Relaxed point defects in SbTe3O13NaH2 (P1)

Each is one defect in a periodic cell, named by the atoms that it adds and removes. Nearby atoms may have rearranged, and its site needn't be the most stable one. Unless it was free, the lattice is the bulk crystal's, which may come from another functional.

Na in place of one Sb atom (H8Na5O52Sb3Te12, charge -4), loosely relaxed in r2SCAN:
80
Lattice="-7.1336 4.1317 -5.8617 7.1513 4.1471 -5.8724 7.1379 -8.231 -5.8441" pbc="T T T"
O 7.554 0.37 -15.501
O 3.079 2.047 -13.676
O 8.999 -0.458 -13.545
O 5.371 1.633 -12.28
O 4.001 4.05 -12.278
O 7.477 -2.147 -12.177
O 10.207 -2.193 -12.129
O 3.278 -2.119 -12.07
Sb 3.554 2.185 -11.771
Te 3.537 -4.017 -11.692
Sb 7.131 -4.041 -11.716
Te 10.699 -4.041 -11.721
Te 1.792 -0.944 -11.704
Te 8.876 -0.941 -11.724
O 7.472 0.306 -11.408
O 1.723 2.859 -11.407
O 5.316 -3.443 -11.288
O 12.319 -3.407 -11.304
O 3.175 0.326 -11.292
O -0.441 6.297 -11.313
O 0.511 0.433 -11.195
H 5.35 -1.93 -10.168
H 1.812 4.371 -10.226
O 6.615 2.235 -9.916
O -1.859 4.73 -9.861
O 3.258 -3.764 -9.782
O 7.475 -3.829 -9.78
O 10.221 -3.806 -9.844
O 8.81 -1.375 -9.833
O 1.895 -1.332 -9.79
O -0.357 2.445 -9.849
O 3.907 2.39 -9.849
O -1.674 -1.317 -9.598
O 5.458 -1.196 -9.539
O 1.916 5.048 -9.538
Na 0.176 6.363 -9.091
H -0.993 -1.644 -8.993
H 6.118 -1.503 -8.899
Na -3.345 -0.039 -8.881
Na 3.683 -0.008 -8.87
H 2.558 4.68 -8.907
Te 1.79 -3.007 -8.79
Te 8.887 -3.015 -8.801
Te -1.766 3.181 -8.789
Te 5.316 3.163 -8.795
O 5.172 1.498 -7.799
O -0.383 3.991 -7.788
O 3.844 3.951 -7.797
O 8.994 -4.557 -7.729
O 7.455 -2.283 -7.741
O 3.147 -2.196 -7.72
O 0.469 -2.052 -7.677
O -1.713 1.548 -7.749
O -3.087 4.017 -7.744
O 6.59 -0.269 -6.423
O 7.559 -6.138 -6.316
O 3.907 -0.142 -6.279
O -5.205 3.627 -6.336
O 1.799 3.622 -6.291
O 5.363 -2.681 -6.185
O -0.365 -0.124 -6.199
Te -0.039 -1.991 -5.856
Te 7.104 -1.988 -5.859
Te -1.78 1.116 -5.858
Te 5.31 1.115 -5.89
Na 7.12 -8.177 -5.84
Sb 3.55 -2.017 -5.815
O 3.867 2.323 -5.505
O -3.091 2.382 -5.461
O -0.377 2.314 -5.403
O 3.082 -3.866 -5.305
O 1.717 -1.444 -5.322
H 5.358 -6.172 -4.402
H 1.802 0.137 -4.244
O -1.884 0.628 -4.037
O 3.983 -1.856 -3.887
O 1.939 0.873 -3.627
H 2.541 0.522 -2.952
Na 0.124 1.902 -2.767
O -0.496 -0.206 -2.038

Na in place of one Sb atom (H8Na5O52Sb3Te12, charge -3, atomic moments summing to 0.8 μB), loosely relaxed in r2SCAN:
80
Lattice="-7.1336 4.1317 -5.8617 7.1513 4.1471 -5.8724 7.1379 -8.231 -5.8441" pbc="T T T"
O 7.551 0.354 -15.499
O 3.092 2.035 -13.676
O 9.002 -0.463 -13.546
O 5.375 1.633 -12.26
O 3.983 4.053 -12.267
O 7.49 -2.151 -12.179
O 10.21 -2.206 -12.13
O 3.264 -2.144 -12.096
Sb 3.554 2.181 -11.771
Na -0.016 -4.06 -11.682
Te 10.684 -4.051 -11.725
Te 3.585 -4.002 -11.688
Sb 7.142 -4.042 -11.72
Te 1.802 -0.94 -11.707
Te 8.881 -0.94 -11.721
O 7.479 0.311 -11.4
O 1.72 2.834 -11.399
O 5.338 -3.428 -11.272
O 12.326 -3.4 -11.311
O 3.184 0.315 -11.293
O -0.432 6.294 -11.304
O 0.495 0.401 -11.214
H 5.365 -1.901 -10.162
H 1.799 4.363 -10.224
O 6.631 2.263 -9.897
O -0.363 2.432 -9.851
O -1.864 4.731 -9.859
O 3.237 -3.78 -9.805
O 7.5 -3.841 -9.786
O 10.24 -3.813 -9.848
O 8.821 -1.382 -9.835
O 1.896 -1.347 -9.804
O 3.901 2.389 -9.846
O -1.67 -1.299 -9.592
O 5.465 -1.169 -9.531
O 1.904 5.047 -9.544
H -0.991 -1.628 -8.984
Na 0.157 6.342 -9.049
H 6.126 -1.474 -8.891
Na -3.358 -0.032 -8.874
Na 3.676 -0.001 -8.864
H 2.549 4.686 -8.913
Te 1.784 -3.01 -8.783
Te 8.898 -3.017 -8.8
Te -1.77 3.176 -8.794
Te 5.304 3.163 -8.801
O 5.184 1.511 -7.792
O -0.399 3.993 -7.786
O 3.857 3.966 -7.792
O 8.997 -4.568 -7.73
O 7.462 -2.29 -7.742
O 3.151 -2.203 -7.73
O 0.464 -2.055 -7.68
O -1.735 1.553 -7.743
O -3.099 4.018 -7.736
O 6.597 -0.267 -6.417
O 7.591 -6.184 -6.331
O 3.908 -0.142 -6.285
O -5.208 3.617 -6.343
O 1.797 3.594 -6.302
O 5.362 -2.681 -6.194
O -0.375 -0.121 -6.194
Te -0.036 -1.986 -5.852
Te 7.102 -2 -5.861
Te -1.795 1.112 -5.857
Te 5.312 1.104 -5.889
Sb 3.551 -2.019 -5.821
O 3.892 2.334 -5.492
O -3.13 2.386 -5.466
O -0.412 2.325 -5.396
O 3.09 -3.869 -5.31
O 1.719 -1.439 -5.331
H 5.37 -6.143 -4.404
H 1.797 0.143 -4.26
O -1.893 0.639 -4.027
O 3.975 -1.847 -3.889
O 1.922 0.873 -3.633
H 2.554 0.534 -2.979
Na 0.115 1.941 -2.807
O -0.512 -0.177 -2.018

H in place of one O atom (H9Na4O51Sb4Te12, charge +1), loosely relaxed in r2SCAN:
80
Lattice="-7.1336 4.1317 -5.8617 7.1513 4.1471 -5.8724 7.1379 -8.231 -5.8441" pbc="T T T"
O 7.574 0.295 -15.661
O 8.938 -0.477 -13.596
O 3.164 1.949 -13.636
O 7.556 -2.172 -12.165
O 3.972 4.044 -12.177
O 3.17 -2.218 -12.115
O 10.311 -2.2 -12.137
O 5.399 1.563 -12.142
Te 3.47 -4.075 -11.73
Te 10.734 -4.029 -11.706
Te 1.779 -0.937 -11.714
Te 8.938 -0.937 -11.715
Sb 3.58 2.148 -11.726
O 5.337 -3.419 -11.286
O 12.463 -3.394 -11.269
O 0.408 0.321 -11.311
O 7.538 0.308 -11.317
O 1.751 2.75 -11.3
O -0.411 6.461 -11.267
O 3.167 0.269 -11.231
H 5.325 -2.82 -10.503
H -1.758 -1.745 -10.195
H 1.823 4.393 -10.194
O 3.203 -3.769 -9.848
O 7.529 -3.815 -9.803
O 10.294 -3.818 -9.847
O 1.77 -1.389 -9.828
O 8.931 -1.385 -9.836
O -0.377 2.374 -9.839
O 3.956 2.371 -9.792
O 6.751 2.365 -9.844
O -1.787 4.787 -9.835
O -1.678 -1.045 -9.528
O 1.902 5.114 -9.549
H 4.969 -1.804 -9.316
H 5.723 -1.692 -9.306
H -1.008 -1.365 -8.906
H 2.608 4.839 -8.944
Na 0.095 6.232 -8.853
Te 1.78 -3.012 -8.773
Te 8.931 -3.006 -8.781
Na -3.501 0.037 -8.814
Te -1.768 3.159 -8.798
Te 5.367 3.171 -8.801
Na 3.289 0.266 -8.671
O 3.144 -2.151 -7.781
O -0.443 4.022 -7.758
O 8.921 -4.627 -7.732
O 0.383 -2.203 -7.731
O 7.536 -2.202 -7.74
O -1.794 1.562 -7.73
O 5.315 1.551 -7.75
O -3.144 4.012 -7.715
O 3.997 4.014 -7.747
O 7.55 -6.306 -6.308
O 5.391 -2.567 -6.29
O -0.392 -0.154 -6.27
O 3.951 -0.099 -6.307
O 6.746 -0.143 -6.271
O -5.364 3.545 -6.316
O 1.889 3.556 -6.348
Sb 3.577 -1.992 -5.852
Te 7.133 -1.985 -5.863
Te -1.781 1.097 -5.861
Te 5.357 1.104 -5.864
Sb 0.121 4.152 -5.896
Sb 7.111 -8.18 -5.846
Te -0.012 -2.001 -5.843
O 4.006 2.384 -5.451
O 3.158 -3.86 -5.392
O 1.74 -1.395 -5.438
O -0.415 2.337 -5.4
O -3.131 2.4 -5.432
H 1.819 0.243 -4.327
O -1.778 0.654 -3.983
O 3.953 -1.772 -3.915
O 1.891 0.989 -3.709
H 2.633 0.768 -3.128
Na 0.089 2.066 -2.957
O -0.434 -0.141 -1.913

H in place of one Te atom (H9Na4O52Sb4Te11, charge -5), loosely relaxed in r2SCAN:
80
Lattice="-7.1336 4.1317 -5.8617 7.1513 4.1471 -5.8724 7.1379 -8.231 -5.8441" pbc="T T T"
O 7.35 0.304 -15.723
Na 7.622 -1.648 -14.761
O 3.127 1.982 -13.688
O 8.966 -0.372 -13.47
O 3.117 -2.193 -12.32
O 3.998 4.007 -12.271
O 10.23 -2.245 -12.119
O 7.491 -2.143 -12.15
O 5.376 1.561 -12.093
Te 8.891 -0.881 -11.756
Sb 3.573 2.144 -11.772
Sb 0.002 -4.004 -11.662
Te 3.462 -4.008 -11.669
Sb 7.09 -3.993 -11.728
Te 10.646 -4.039 -11.723
Te 1.744 -0.989 -11.674
O 5.29 -3.394 -11.39
O 12.361 -3.434 -11.391
O 3.15 0.313 -11.369
O 0.38 0.386 -11.384
O 1.733 2.802 -11.387
O 7.559 0.36 -11.116
H 5.309 -1.949 -10.173
H 1.775 4.243 -10.203
O 3.125 -3.867 -9.931
H -1.537 -2.123 -9.946
O 8.921 -1.423 -9.864
O 1.754 -1.342 -9.924
O -0.363 2.445 -9.873
O -1.805 4.794 -9.871
O 10.256 -3.866 -9.835
O 7.484 -3.823 -9.786
O 3.889 2.413 -9.835
O 6.688 2.419 -9.846
O 5.446 -1.186 -9.582
O 1.893 4.972 -9.572
O -1.441 -1.372 -9.34
H 6.117 -1.476 -8.946
Na 3.503 -0.254 -8.932
Na -3.215 -0.112 -8.913
H 2.567 4.663 -8.947
Te 8.893 -3.011 -8.804
H -0.664 -1.629 -8.783
Te -1.776 3.191 -8.802
Te 5.296 3.179 -8.81
H 2.454 -2.778 -7.962
O 7.503 -2.139 -7.786
O 5.227 1.537 -7.795
O -1.703 1.555 -7.768
O 3.845 3.936 -7.782
O -3.16 3.974 -7.755
O -0.392 3.987 -7.807
O 8.846 -4.575 -7.731
O 3.206 -2.181 -7.723
O 0.48 -2.098 -7.592
O 7.466 -6.259 -6.456
O -5.367 3.622 -6.505
O 5.369 -2.55 -6.266
O 6.692 -0.154 -6.347
O 3.926 -0.113 -6.286
O 1.762 3.572 -6.27
O -0.401 -0.077 -6.141
Te 0.006 -1.999 -5.871
Sb 3.518 -2.027 -5.851
Te 7.102 -1.966 -5.89
Te -1.813 1.119 -5.868
Te 5.302 1.104 -5.898
O -3.215 2.314 -5.604
O 6.689 2.28 -5.54
O 3.919 2.36 -5.486
O -0.479 2.382 -5.362
O 3.176 -3.881 -5.254
O 1.748 -1.388 -5.242
H 1.8 0.097 -4.222
O -1.898 0.681 -3.967
O 4.01 -1.814 -3.927
O 1.888 0.861 -3.621
Na 0.108 2.059 -2.969
H 2.517 0.57 -2.94
O -0.546 -0.125 -1.897

H in place of one Te atom (H9Na4O52Sb4Te11, charge -4, atomic moments summing to 0.9 μB), loosely relaxed in r2SCAN:
80
Lattice="-7.1336 4.1317 -5.8617 7.1513 4.1471 -5.8724 7.1379 -8.231 -5.8441" pbc="T T T"
Na 7.623 -1.715 -14.751
O 3.134 1.975 -13.681
O 8.964 -0.42 -13.461
O 3.109 -2.205 -12.283
O 3.989 4.006 -12.278
O 10.298 -2.238 -12.064
O 7.463 -2.148 -12.105
O 5.374 1.557 -12.089
Te 3.421 -4.041 -11.753
Sb 3.572 2.137 -11.767
Sb 7.065 -4 -11.689
Te 10.668 -4.045 -11.683
Te 8.898 -0.89 -11.732
Te 1.738 -0.969 -11.647
O 3.159 0.305 -11.359
O 0.368 0.386 -11.369
O 1.738 2.799 -11.381
O 12.44 -3.507 -11.264
O 5.208 -3.475 -11.245
O 7.568 0.36 -11.112
H 5.295 -1.902 -10.155
H 1.791 4.227 -10.191
O 0.593 -3.879 -9.969
O 2.764 -3.947 -10.038
H -1.555 -2.057 -9.992
O 8.923 -1.44 -9.852
O 1.75 -1.327 -9.897
O 6.685 2.437 -9.859
O -0.342 2.459 -9.861
O -1.776 4.804 -9.877
O 10.277 -3.888 -9.799
O 7.475 -3.841 -9.755
O 3.865 2.404 -9.819
O 5.426 -1.146 -9.559
O 1.902 4.948 -9.551
O -1.445 -1.329 -9.364
H 6.115 -1.428 -8.939
Na 3.471 -0.238 -8.889
Na -3.24 -0.099 -8.908
H 2.556 4.628 -8.91
Te 8.896 -3.024 -8.785
H -0.674 -1.591 -8.799
Te -1.761 3.197 -8.806
Te 5.284 3.18 -8.836
H 2.453 -2.847 -7.93
O 7.507 -2.136 -7.777
O -1.723 1.566 -7.77
O 5.271 1.558 -7.789
O -3.132 4.027 -7.781
O -0.417 4.014 -7.77
O 8.847 -4.585 -7.709
O 3.204 -2.236 -7.732
O 3.882 3.951 -7.74
O 0.466 -2.147 -7.612
O -5.373 3.598 -6.672
O 7.463 -6.266 -6.428
O 5.377 -2.535 -6.256
O 3.946 -0.118 -6.311
O 6.713 -0.137 -6.335
O -0.413 -0.084 -6.167
O 1.765 3.614 -6.236
Sb 7.167 -8.165 -5.912
Te 0.01 -2.005 -5.884
Sb 3.512 -2.032 -5.864
Te 7.114 -1.964 -5.886
Te -1.826 1.114 -5.88
Te 5.316 1.108 -5.903
O -3.249 2.318 -5.617
O 3.921 2.347 -5.484
O 6.703 2.307 -5.52
O -0.491 2.369 -5.358
O 1.747 -1.374 -5.273
O 3.175 -3.88 -5.248
H 1.792 0.154 -4.275
O -1.945 0.683 -3.986
O 4.016 -1.79 -3.937
O 1.887 0.917 -3.676
H 2.539 0.636 -3.016
Na 0.113 2.082 -2.972
O -0.568 -0.073 -1.949

H in place of one Sb atom (H9Na4O52Sb3Te12, charge -4), loosely relaxed in r2SCAN:
80
Lattice="-7.1336 4.1317 -5.8617 7.1513 4.1471 -5.8724 7.1379 -8.231 -5.8441" pbc="T T T"
O 8.927 -0.458 -13.575
O 3.062 2.06 -13.638
O 7.486 -2.145 -12.182
O 5.338 1.597 -12.249
O 3.953 4.061 -12.208
O 10.253 -2.15 -12.123
O 3.262 -2.135 -12.057
Sb 7.157 -4.04 -11.713
Te 10.758 -4.017 -11.713
Te 1.742 -0.955 -11.687
Te 8.883 -0.934 -11.732
Sb 3.535 2.179 -11.729
Te 3.55 -3.99 -11.646
O 7.482 0.314 -11.381
H 1.17 -4.26 -11.298
O 12.411 -3.455 -11.327
O 5.335 -3.435 -11.308
O 3.129 0.316 -11.277
O 1.708 2.813 -11.311
O -0.463 6.391 -11.283
O 0.427 0.405 -11.226
H 5.367 -1.911 -10.158
H 1.778 4.339 -10.175
O 0.559 -3.818 -9.872
O 6.659 2.292 -9.927
O 7.47 -3.814 -9.776
O 10.24 -3.776 -9.827
O 3.319 -3.733 -9.754
O 8.824 -1.369 -9.837
O 1.886 -1.307 -9.764
O -0.444 2.404 -9.826
O 3.948 2.393 -9.826
O -1.892 4.76 -9.807
O -1.684 -1.354 -9.642
O 5.458 -1.178 -9.527
O 1.887 5.03 -9.502
Na 0.155 6.394 -9.102
H -1.017 -1.658 -9.01
H 6.132 -1.47 -8.894
Na -3.342 -0.068 -8.901
Na 3.679 0.01 -8.852
H 2.536 4.672 -8.871
Te 1.78 -3.004 -8.816
Te 8.886 -3.006 -8.789
Te -1.833 3.19 -8.77
Te 5.356 3.167 -8.747
O 5.191 1.482 -7.787
O -0.453 3.986 -7.765
O 3.851 3.962 -7.801
O 8.944 -4.56 -7.718
O 0.37 -2.173 -7.734
O 3.101 -2.181 -7.719
O 7.464 -2.231 -7.731
O -1.817 1.557 -7.734
O -3.231 3.966 -7.697
O 7.581 -6.242 -6.254
O 6.646 -0.219 -6.323
O -0.433 -0.149 -6.297
O 3.941 -0.124 -6.265
O 1.827 3.673 -6.293
O 5.338 -2.633 -6.221
O -5.317 3.662 -6.182
Te -0.066 -1.999 -5.879
Te 5.326 1.169 -5.865
Sb 3.531 -1.984 -5.825
Te 7.083 -1.98 -5.839
Te -1.803 1.118 -5.843
O 3.836 2.326 -5.512
O 1.688 -1.389 -5.418
O -0.384 2.312 -5.44
O -3.135 2.403 -5.435
O 3.072 -3.834 -5.326
H 5.417 -6.206 -4.462
H 1.743 0.152 -4.274
O -1.803 0.656 -4.013
O 3.912 -1.824 -3.882
O 1.877 0.886 -3.654
H 2.494 0.542 -2.99
Na 0.073 1.832 -2.656
O -0.478 -0.256 -1.92

H in place of one Sb atom (H9Na4O52Sb3Te12, charge -3, atomic moments summing to 0.9 μB), loosely relaxed in r2SCAN:
80
Lattice="-7.1336 4.1317 -5.8617 7.1513 4.1471 -5.8724 7.1379 -8.231 -5.8441" pbc="T T T"
Na 7.217 -1.815 -14.889
O 3.177 1.997 -13.674
O 8.873 -0.455 -13.542
O 10.214 -2.204 -12.168
O 4.001 4.033 -12.236
O 3.229 -2.173 -12.066
O 7.457 -2.118 -12.114
O 5.398 1.592 -12.142
Sb 3.558 2.158 -11.754
Sb 7.098 -4.017 -11.693
Te 1.755 -0.952 -11.688
Te 8.885 -0.931 -11.71
Te 3.52 -4.023 -11.643
O 12.43 -3.513 -11.644
O 1.751 2.841 -11.353
H 1.14 -4.295 -11.318
O 5.292 -3.44 -11.255
O 3.165 0.29 -11.3
O 0.483 0.443 -11.201
O 7.544 0.36 -11.247
O -0.49 6.389 -11.232
H 1.731 4.444 -10.27
H 5.364 -1.918 -10.122
O 10.328 -3.771 -9.9
O 0.498 -3.777 -9.822
O 3.259 -3.78 -9.754
O 7.524 -3.813 -9.776
O 8.912 -1.376 -9.824
O 1.895 -1.312 -9.765
O 3.955 2.33 -9.845
O 6.722 2.439 -9.815
O -0.405 2.472 -9.833
O -1.971 4.75 -9.808
O -1.594 -1.431 -9.737
O 1.821 5.099 -9.56
O 5.483 -1.183 -9.497
H -0.99 -1.815 -9.083
H 6.171 -1.479 -8.879
Na -3.23 -0.118 -8.948
H 2.454 4.708 -8.935
Te 1.76 -2.996 -8.79
Te 8.951 -3.02 -8.803
Na 3.694 -0.013 -8.837
Te -1.83 3.188 -8.766
Te 5.266 3.175 -8.749
Na 7.159 -6.264 -8.525
O 3.69 3.881 -7.869
O 5.216 1.512 -7.781
O -0.496 4.055 -7.753
O 8.998 -4.576 -7.746
O 3.119 -2.202 -7.719
O 7.546 -2.227 -7.73
O 0.391 -2.15 -7.668
O -1.745 1.56 -7.725
O -3.248 3.925 -7.689
O 6.408 4.067 -7.606
O 7.536 -6.172 -6.266
O 6.66 -0.204 -6.345
O 3.961 -0.137 -6.291
O 1.74 3.621 -6.298
O 5.384 -2.629 -6.234
O -0.396 -0.121 -6.221
O -5.353 3.641 -6.197
Te 3.519 4.162 -5.954
Te 5.326 1.157 -5.853
Te -0.017 -1.968 -5.806
Sb 3.569 -2.008 -5.828
Te 7.122 -1.957 -5.846
Te -1.805 1.124 -5.835
O 3.808 2.318 -5.533
O 3.137 -3.877 -5.368
O 1.742 -1.379 -5.375
O -0.433 2.341 -5.373
O -3.177 2.366 -5.448
H 5.713 -6.072 -4.688
H 1.718 0.14 -4.237
O -1.872 0.648 -3.989
O 3.958 -1.878 -3.886
O 1.738 0.806 -3.532
H 2.407 0.489 -2.904

Te in place of one O atom (H8Na4O51Sb4Te13, charge +2), loosely relaxed in r2SCAN:
80
Lattice="-7.1336 4.1317 -5.8617 7.1513 4.1471 -5.8724 7.1379 -8.231 -5.8441" pbc="T T T"
O 8.946 -0.481 -13.556
O 3.127 1.928 -13.636
O 7.588 -2.213 -12.188
O 4.015 3.971 -12.218
O 10.369 -2.192 -12.082
O 5.276 1.432 -12.109
O 3.219 -2.083 -11.997
Te 10.717 -4.037 -11.676
Te 8.937 -0.975 -11.709
Te 1.779 -0.94 -11.696
Te 6.991 2.018 -11.741
Sb 3.492 2.149 -11.724
O 0.341 0.277 -11.383
O 1.682 2.816 -11.369
Te 3.631 -3.973 -11.302
O 7.541 0.276 -11.287
O -0.349 6.409 -11.34
O 5.402 -3.411 -11.244
O 12.49 -3.445 -11.227
O 3.019 0.36 -11.124
H 5.383 -1.424 -10.301
H -1.704 -1.78 -10.249
H 1.796 4.336 -10.141
O 0.738 -4.038 -9.899
O -0.399 2.333 -9.892
O 6.665 2.262 -9.857
O 7.576 -3.908 -9.793
O 10.32 -3.832 -9.821
O 1.622 -1.434 -9.807
O 8.917 -1.418 -9.839
O 3.835 2.419 -9.783
O -1.774 4.753 -9.821
O -1.625 -1.052 -9.615
O 5.354 -0.869 -9.509
O 1.901 5.094 -9.543
O 3.475 -3.575 -9.411
H -0.885 -1.283 -9.036
H 6.077 -1.19 -8.949
H 2.602 4.837 -8.926
Na 7.048 -6.053 -8.786
Te 8.919 -3.045 -8.782
Na -3.432 -0.106 -8.834
Na 3.475 0.118 -8.773
Te -1.755 3.09 -8.817
Te 5.278 3.11 -8.825
Na 0.104 6.184 -8.803
Te 1.811 -2.996 -8.697
O 7.5 -2.213 -7.789
O -1.758 1.499 -7.752
O -3.31 3.807 -7.788
O -0.511 3.996 -7.751
O 8.915 -4.649 -7.728
O 0.26 -2.361 -7.739
O 5.2 1.543 -7.717
O 4.077 4.075 -7.694
O 2.902 -1.914 -7.623
O 7.561 -6.349 -6.371
O 5.375 -2.611 -6.371
O 6.647 -0.194 -6.353
O -0.392 -0.264 -6.275
O 1.87 3.582 -6.343
O 3.874 -0.092 -6.145
Sb 3.62 -2.029 -5.85
Te 7.109 -2.02 -5.915
Te -1.752 1.044 -5.856
Sb 0.049 4.13 -5.869
Sb 7.105 -8.184 -5.841
Te 5.332 1.082 -5.842
O 3.117 -3.855 -5.384
O -0.33 2.247 -5.419
O -3.064 2.288 -5.423
O 4.008 2.382 -5.366
O 1.675 -1.461 -5.325
H 1.619 -0.595 -4.814
O -1.7 0.572 -3.967
O 3.963 -1.872 -3.935
H 2.547 0.912 -3.576
O 1.719 0.392 -3.499
Te 1.913 -0.981 -2.089
O -0.365 -0.335 -1.958

Te in place of one O atom (H8Na4O51Sb4Te13, charge +4), loosely relaxed in r2SCAN:
80
Lattice="-7.1336 4.1317 -5.8617 7.1513 4.1471 -5.8724 7.1379 -8.231 -5.8441" pbc="T T T"
O 7.77 0.058 -15.727
Na 7.204 -2.032 -14.575
Na 3.695 3.914 -14.561
O 8.903 -0.485 -13.505
O 3.128 1.85 -13.549
O 7.499 -2.183 -12.082
O 10.297 -2.241 -12.095
O 4.033 3.922 -12.144
O 5.249 1.329 -12.002
O 3.224 -2.131 -11.929
Te 1.781 -0.987 -11.659
Te 8.919 -1.002 -11.661
Te 6.932 1.985 -11.724
Sb 7.133 -4.09 -11.646
Te 10.638 -4.078 -11.638
Sb 14.057 -4.017 -11.611
Sb 3.484 2.104 -11.627
Te 3.478 -4.078 -11.383
O 5.266 -3.537 -11.378
O 0.323 0.223 -11.398
O -0.395 6.428 -11.255
O 1.683 2.753 -11.205
O 12.351 -3.407 -11.071
O 7.625 0.337 -11.146
O 2.998 0.312 -11.045
H 5.302 -1.402 -10.406
H -1.737 -1.716 -10.156
H 1.84 4.41 -10.078
O -0.553 2.144 -9.889
O 10.231 -3.954 -9.778
O 1.51 -1.478 -9.789
O 8.999 -1.445 -9.793
O 6.806 2.346 -9.809
O -1.786 4.715 -9.8
O 7.484 -3.862 -9.729
O 3.952 2.398 -9.717
O -1.63 -0.908 -9.632
O 5.337 -0.945 -9.553
O 3.34 -3.696 -9.502
O 1.885 5.192 -9.505
H -0.787 -0.995 -9.167
H 6.051 -1.368 -9.054
H 2.687 5.082 -8.976
Na 3.543 0.115 -8.758
Na 7.001 -5.998 -8.707
Te 8.907 -3.077 -8.732
Te 1.741 -3.046 -8.713
Te -1.663 3.105 -8.747
Te 5.381 3.109 -8.735
O -3.317 3.809 -7.873
O 8.871 -4.692 -7.687
O 0.226 -2.387 -7.698
O 7.549 -2.154 -7.749
O 2.884 -1.952 -7.688
O -1.858 1.524 -7.7
O 5.308 1.499 -7.694
O -0.395 3.983 -7.745
O 4.178 4.053 -7.596
O 7.632 -6.482 -6.359
O 5.428 -2.664 -6.43
O -0.406 -0.283 -6.256
O 1.81 3.55 -6.311
O 3.93 -0.165 -6.186
O 6.709 -0.212 -6.225
Sb 3.683 -2.115 -5.973
Te 7.143 -2.056 -5.889
Te -1.779 1.034 -5.778
Te 5.358 1.051 -5.826
H 1.662 -0.421 -5.712
O 3.125 -3.861 -5.354
O -0.352 2.234 -5.409
O 3.978 2.316 -5.369
O 1.734 -1.338 -5.344
O -3.125 2.241 -5.334
O 3.828 -1.758 -3.952
O -1.646 0.579 -3.876
H 2.783 1.381 -3.833
O 1.969 0.83 -3.729
Te 2.238 -0.907 -3.041
O -0.225 -0.344 -1.837

Te in place of one O atom (H8Na4O51Sb4Te13, charge +3, atomic moments summing to 0.8 μB), loosely relaxed in r2SCAN:
80
Lattice="-7.1336 4.1317 -5.8617 7.1513 4.1471 -5.8724 7.1379 -8.231 -5.8441" pbc="T T T"
O 7.786 0.101 -15.725
Na 3.687 4.037 -14.677
O 3.13 1.897 -13.619
O 8.92 -0.49 -13.543
O 7.544 -2.199 -12.153
O 3.999 3.971 -12.187
O 10.312 -2.219 -12.098
O 5.29 1.428 -12.087
O 3.238 -2.116 -12.008
Te 10.664 -4.055 -11.668
Te 1.79 -0.957 -11.69
Te 8.918 -0.977 -11.689
Te 6.997 2.034 -11.74
Sb 3.503 2.129 -11.706
Sb 14.121 -4.011 -11.626
Te 3.59 -4.008 -11.416
O 0.343 0.239 -11.39
O 5.351 -3.45 -11.281
O 7.557 0.307 -11.252
O 1.695 2.775 -11.325
O -0.345 6.427 -11.336
O 12.397 -3.384 -11.164
O 3.046 0.322 -11.125
H 5.384 -1.449 -10.323
H -1.743 -1.719 -10.186
H 1.818 4.341 -10.136
O -0.394 2.273 -9.877
O 7.541 -3.894 -9.785
O 10.275 -3.884 -9.812
O 1.625 -1.467 -9.816
O 8.931 -1.425 -9.821
O 6.738 2.326 -9.835
O 3.886 2.402 -9.771
O -1.75 4.745 -9.836
O -1.617 -0.972 -9.584
O 1.91 5.11 -9.551
O 3.363 -3.706 -9.532
O 5.365 -0.898 -9.528
H -0.881 -1.215 -9.005
H 6.087 -1.226 -8.971
H 2.634 4.891 -8.948
Na 7.004 -6.01 -8.768
Te 8.907 -3.056 -8.771
Na 3.508 0.095 -8.764
Te -1.721 3.084 -8.824
Te 5.315 3.114 -8.806
Na 0.111 6.164 -8.781
Te 1.792 -3.026 -8.704
O 7.507 -2.212 -7.772
O -3.258 3.847 -7.808
O -0.477 3.985 -7.761
O 8.898 -4.677 -7.72
O 0.28 -2.328 -7.73
O 2.99 -2.013 -7.679
O -1.803 1.513 -7.731
O 5.26 1.534 -7.723
O 4.131 4.073 -7.659
O 7.629 -6.44 -6.377
O 5.396 -2.635 -6.356
O 1.838 3.547 -6.35
O -0.408 -0.247 -6.258
O 6.681 -0.2 -6.316
O 3.898 -0.114 -6.192
Sb 3.64 -2.052 -5.869
Te 7.124 -2.041 -5.9
Te 5.346 1.067 -5.851
Sb 0.025 4.137 -5.863
Te -1.78 1.054 -5.841
O 3.112 -3.861 -5.369
O 1.696 -1.429 -5.391
O -3.14 2.291 -5.422
O -0.378 2.261 -5.4
O 4.022 2.372 -5.376
H 1.646 -0.494 -5.052
O 3.95 -1.827 -3.939
O -1.711 0.596 -3.935
H 2.594 1.043 -3.578
O 1.764 0.523 -3.516
Te 1.96 -0.924 -2.232
O -0.285 -0.32 -1.895
